Relaxed surfaces of AsSe3Y4 (P63/mmc)

Miller indices refer to the conventional cell with roughly a = 4.0 Å, c = 27.2 Å. A slab's termination, or an adsorbate's site, needn't be the most stable one. Unless it was free, the lattice is the bulk crystal's, which may come from another functional.

A (0001) slab (2 As, 6 Se and 8 Y atoms), relaxed in PBEsol with the first 10 atoms held:
16
Lattice="3.9652 0 0 -1.9826 3.4339 0 0 0 41.2758" pbc="T T F"
Se 0 2.289 12.695
Y 1.983 1.145 14.444
Se 0 0 16.199
Y 1.983 1.145 17.955
Se 0 2.289 19.704
Y 1.983 1.145 21.572
As 0 0 23.16
Y 0 2.289 24.749
Se 1.983 1.145 26.616
Y 0 2.289 28.365
Y 0 2.289 7.621
As 0 0 9.225
Y 1.983 1.145 10.823
Se 0 0 30.111
Y 0 2.289 32.04
Se 1.983 1.145 33.472

A (10-10) slab (6 As, 18 Se and 24 Y atoms), relaxed in PBEsol:
48
Lattice="3.9652 0 0 0 27.8436 0 0 0 26.7464" pbc="T T F"
Se 1.983 3.502 7.785
Se 1.983 10.42 7.785
Y 0 1.708 8.939
Y 0 12.213 8.939
Y 0 5.114 8.964
Y 0 8.808 8.964
As 1.983 13.968 9.752
As 1.983 27.797 9.752
Se 1.983 6.961 9.977
Se 1.983 20.883 10.081
Y 0 15.409 11.1
Y 0 26.356 11.1
Se 0 3.425 11.179
Se 0 10.497 11.179
Y 0 19.21 11.242
Y 0 22.555 11.242
Se 1.983 17.329 12.153
Se 1.983 24.437 12.153
Y 1.983 1.57 12.252
Y 1.983 5.183 12.259
Y 1.983 8.739 12.259
Y 1.983 12.352 12.252
Se 0 6.961 13.289
As 0 0 13.373
As 0 13.922 13.373
Se 0 20.883 13.458
Y 1.983 15.492 14.494
Y 1.983 19.104 14.487
Y 1.983 22.661 14.487
Y 1.983 26.274 14.494
Se 1.983 3.407 14.594
Se 1.983 10.515 14.594
Y 0 5.289 15.505
Y 0 8.633 15.505
Y 0 1.487 15.647
Y 0 12.435 15.647
Se 0 17.347 15.567
Se 0 24.418 15.567
Se 1.983 6.961 16.665
Se 1.983 20.883 16.77
As 1.983 0.047 16.994
As 1.983 13.875 16.994
Y 0 15.63 17.807
Y 0 19.035 17.782
Y 0 22.73 17.782
Y 0 26.135 17.807
Se 1.983 17.424 18.961
Se 1.983 24.342 18.961

A (10-11) slab (6 As, 18 Se and 24 Y atoms), relaxed in PBEsol with the first 20 atoms held:
48
Lattice="3.9652 0 0 1.9826 28.0545 0 0 0 26.9997" pbc="T T F"
Se 3.965 23.924 11.348
Se 3.965 9.826 11.916
Y 1.983 0.876 11.966
Se 1.983 20.305 12.055
Y 1.983 4.465 12.408
Y 3.965 14.833 12.534
Y 1.983 7.951 12.838
As 1.983 27.214 12.907
Y 3.965 18.423 12.976
Y 1.983 11.54 13.281
Y 3.965 21.908 13.406
Se 3.965 6.068 13.759
Y 3.965 25.497 13.849
Se 1.983 16.547 13.898
Se 1.983 2.449 14.466
As 3.965 12.976 14.611
Se 1.983 23.503 14.756
Se 1.983 9.406 15.324
Y 3.965 0.456 15.374
Se 3.965 19.885 15.463
Se 1.983 3.284 7.772
Se 1.983 10.219 8.59
Y 3.965 1.372 8.71
Se 3.965 20.695 8.732
Y 3.965 4.774 9.101
As 3.965 27.577 9.317
Y 3.965 8.45 9.513
Y 1.983 18.847 9.719
Y 3.965 11.862 9.971
Y 1.983 22.215 10.076
Se 1.983 6.492 10.337
Se 3.965 17.052 10.484
Y 1.983 25.979 10.491
Se 3.965 2.85 11.119
As 1.983 13.457 11.058
Y 3.965 4.138 15.736
Y 1.983 14.406 15.965
Y 3.965 7.47 16.136
Y 1.983 17.976 16.282
As 3.965 26.863 16.502
Y 3.965 11.163 16.657
Y 1.983 21.577 16.76
Se 1.983 5.667 17.071
Y 1.983 25.019 17.13
Se 3.965 16.19 17.293
Se 3.965 23.096 18.067
As 1.983 12.403 18.196
Y 3.965 14.066 19.047

A (10-12) slab (8 As, 24 Se and 32 Y atoms), relaxed in PBEsol:
64
Lattice="3.9652 0 0 0 28.6781 0 0 0 28.636" pbc="T T F"
Se 0 20.207 7.814
Se 0 2.248 8.03
Y 0 11.184 8.048
Y 1.983 18.281 8.589
Y 1.983 0.248 8.735
As 1.983 12.716 9.101
Se 0 16.403 9.085
As 0 27.02 9.125
Y 1.983 21.537 9.335
Y 1.983 3.563 9.529
Se 0 8.949 9.639
Y 1.983 25.3 10.106
Y 1.983 7.071 10.458
Y 0 13.941 10.683
Se 0 23.176 10.652
Se 0 5.078 11.006
Y 1.983 10.571 11.149
Se 1.983 19.402 11.132
Se 1.983 1.402 11.318
Y 0 17.407 11.756
Y 0 28.009 11.913
Se 1.983 15.428 12.342
Y 0 20.916 12.532
As 0 11.885 12.605
As 1.983 26.219 12.665
Y 0 2.85 12.814
Se 1.983 8.263 12.982
Y 0 24.39 13.361
Y 0 6.278 13.623
Y 1.983 13.109 14.129
Se 1.983 22.342 14.054
Se 1.983 4.285 14.295
Se 0 18.637 14.341
Y 0 9.812 14.507
Se 0 0.579 14.582
Y 1.983 16.643 15.013
Y 1.983 27.209 15.275
Se 0 14.659 15.654
Y 1.983 20.071 15.822
As 1.983 11.036 16.031
As 0 25.381 15.971
Y 1.983 2.006 16.104
Se 0 7.493 16.294
Y 1.983 23.591 16.723
Y 1.983 5.515 16.88
Se 0 21.52 17.318
Se 0 3.52 17.504
Y 0 12.35 17.487
Se 1.983 17.843 17.63
Y 1.983 8.981 17.953
Se 1.983 28.423 17.984
Y 0 15.851 18.178
Y 0 26.3 18.53
Se 1.983 13.973 18.997
Y 0 19.358 19.107
Y 0 1.384 19.301
As 0 10.205 19.535
As 1.983 24.579 19.511
Se 1.983 6.518 19.551
Y 0 22.674 19.901
Y 0 4.64 20.047
Y 1.983 11.738 20.588
Se 1.983 20.674 20.606
Se 1.983 2.715 20.822

A (20-21) slab (12 As, 36 Se and 48 Y atoms), relaxed in PBEsol with the first 45 atoms held:
96
Lattice="3.9652 0 0 1.9826 55.7929 0 0 0 28.0378" pbc="T T F"
Se 1.983 23.989 11.819
Y 3.965 42.99 11.844
Se 3.965 6.525 11.889
Y 1.983 29.024 12.13
Y 3.965 46.6 12.067
As 3.965 13.473 12.318
Y 3.965 50.104 12.283
Y 1.983 32.634 12.352
Y 3.965 53.714 12.506
Y 1.983 36.139 12.569
Se 3.965 20.42 12.746
Se 1.983 2.956 12.816
Y 1.983 39.748 12.791
Se 1.983 44.784 13.102
Se 1.983 9.953 13.247
As 3.965 27.368 13.175
Se 1.983 51.78 13.533
Y 1.983 14.988 13.558
Se 3.965 34.316 13.603
Y 3.965 1.022 13.844
Y 1.983 18.597 13.78
Y 1.983 22.102 13.997
As 3.965 41.263 14.031
Y 3.965 4.632 14.066
Y 1.983 25.712 14.219
Y 3.965 8.137 14.282
Y 3.965 11.746 14.505
Se 1.983 30.747 14.53
Se 3.965 48.211 14.46
Se 3.965 16.781 14.815
As 3.965 55.159 14.888
Se 1.983 37.743 14.961
Se 3.965 23.778 15.247
Se 1.983 6.314 15.317
Y 1.983 42.778 15.272
Y 1.983 46.388 15.494
Y 3.965 28.813 15.557
As 1.983 13.261 15.745
Y 1.983 49.893 15.71
Y 3.965 32.422 15.78
Y 1.983 53.503 15.933
Y 3.965 35.927 15.996
Se 3.965 2.745 16.243
Se 1.983 20.209 16.173
Y 3.965 39.537 16.219
Se 1.983 31.183 7.792
Y 3.965 12.091 7.943
Se 1.983 38.156 8.228
As 1.983 13.805 8.687
Y 3.965 29.329 8.844
Y 3.965 32.746 9.036
Y 3.965 36.448 9.265
Se 1.983 20.631 9.417
Se 3.965 3.164 9.485
Y 3.965 39.871 9.501
As 1.983 27.523 9.566
Se 3.965 10.097 9.839
Y 3.965 15.135 10.147
Se 1.983 34.532 10.168
As 1.983 41.575 10.438
Y 1.983 1.301 10.536
Y 3.965 18.884 10.456
Y 1.983 4.757 10.699
Y 3.965 22.236 10.663
Y 3.965 25.994 10.824
Y 1.983 8.379 10.958
Y 1.983 11.961 11.047
Se 1.983 48.417 11.127
Se 3.965 30.943 11.163
Se 1.983 16.98 11.326
As 1.983 55.297 11.281
Se 3.965 37.969 11.597
Se 3.965 44.558 16.466
Se 3.965 9.664 16.687
As 1.983 27.232 16.783
Y 3.965 14.863 16.853
Se 1.983 34.11 16.936
Se 3.965 51.585 16.899
Y 3.965 18.297 17.132
Y 1.983 0.746 17.227
Y 1.983 4.53 17.409
Y 3.965 21.983 17.359
Y 3.965 25.43 17.527
Y 1.983 7.915 17.558
As 1.983 40.952 17.625
Se 1.983 47.996 17.895
Se 1.983 16.57 18.144
As 1.983 55.014 18.495
Se 1.983 23.567 18.577
Y 3.965 42.655 18.562
Se 3.965 6.131 18.655
Y 3.965 46.079 18.798
Y 3.965 49.784 19.026
Y 3.965 53.204 19.214
Se 1.983 44.371 19.835
Se 1.983 51.35 20.267

A (20-23) slab (14 As, 42 Se and 56 Y atoms), relaxed in PBEsol with the first 52 atoms held:
112
Lattice="3.9652 0 0 1.9826 56.632 0 0 0 29.3109" pbc="T T F"
Se 1.983 16.047 11.944
Se 3.965 47.913 12.019
Y 3.965 35.534 12.057
Y 1.983 42.422 12.167
As 3.965 12.44 12.441
Y 3.965 24.984 12.434
Y 1.983 56.528 12.449
Y 3.965 39.09 12.715
Y 1.983 45.979 12.825
Se 1.983 8.833 12.938
Se 1.983 33.599 12.863
Y 3.965 3.453 13.107
Se 1.983 22.939 13.219
As 3.965 54.758 13.285
Se 3.965 29.945 13.351
Y 1.983 49.432 13.464
Se 3.965 44.051 13.633
Y 3.965 6.905 13.745
Se 3.965 19.285 13.707
Y 1.983 13.794 13.856
Y 1.983 27.9 14.137
As 1.983 40.444 14.129
Y 1.983 52.988 14.122
Y 3.965 10.462 14.403
Y 1.983 17.35 14.514
Se 1.983 4.971 14.552
Se 3.965 36.837 14.626
Y 1.983 31.456 14.795
Se 3.965 50.943 14.908
Se 3.965 1.316 15.04
As 3.965 26.13 14.974
Y 1.983 20.803 15.152
Se 3.965 15.422 15.321
Y 1.983 34.909 15.434
Se 1.983 47.289 15.396
Y 3.965 41.798 15.544
As 1.983 11.816 15.818
Y 1.983 24.36 15.81
Y 3.965 55.904 15.825
Y 1.983 38.465 16.092
Se 3.965 32.974 16.24
Y 3.965 45.354 16.202
Se 3.965 8.209 16.315
Y 1.983 2.828 16.483
Se 3.965 22.315 16.596
Se 1.983 29.32 16.728
As 1.983 54.133 16.662
Y 3.965 48.807 16.841
Se 1.983 43.426 17.009
Y 1.983 6.281 17.122
Se 1.983 18.66 17.084
Y 3.965 13.169 17.232
Y 3.965 11.597 7.941
Se 3.965 2.565 8.384
Se 1.983 48.499 8.714
As 1.983 13.209 8.902
Y 1.983 0.612 9.21
Se 3.965 9.383 9.58
Y 1.983 39.609 9.618
Y 3.965 46.605 9.593
As 1.983 55.366 9.724
Y 1.983 3.978 9.793
Se 1.983 30.541 10.069
Y 3.965 49.936 10.139
Se 1.983 44.771 10.265
Se 1.983 19.883 10.424
Y 1.983 7.532 10.477
Y 3.965 14.365 10.508
As 3.965 41.172 10.599
Y 3.965 53.692 10.787
Y 3.965 28.574 10.89
Y 1.983 11.079 11.004
Se 3.965 5.579 11.183
Y 3.965 18.03 11.25
Se 1.983 37.406 11.253
As 1.983 26.694 11.406
Y 3.965 31.991 11.453
Se 1.983 51.597 11.461
Se 1.983 1.922 11.713
Y 3.965 21.328 11.848
Y 3.965 27.213 17.463
Y 3.965 52.381 17.502
As 3.965 39.754 17.649
Se 3.965 4.358 17.84
Y 3.965 16.709 17.773
Y 1.983 9.836 17.855
Se 1.983 36.119 18.005
Y 3.965 30.946 18.1
Se 1.983 50.345 18.228
Se 1.983 0.658 18.479
Y 3.965 20.272 18.485
As 1.983 25.546 18.541
Se 1.983 14.867 18.667
Y 3.965 34.283 18.665
Y 1.983 41.279 18.831
Se 3.965 46.661 18.777
Y 3.965 23.666 19.06
Y 1.983 55.2 19.159
As 3.965 11.132 19.377
Se 1.983 32.379 19.536
Y 1.983 44.664 19.499
Se 1.983 7.5 19.68
Y 3.965 2.342 19.752
Se 1.983 21.697 19.884
Y 1.983 48.287 20.133
As 3.965 53.53 20.229
Y 3.965 5.647 20.301
Se 3.965 42.838 20.308
Y 1.983 12.707 20.363
Y 1.983 51.65 20.736
Se 1.983 3.765 21.189
Se 3.965 49.691 21.552
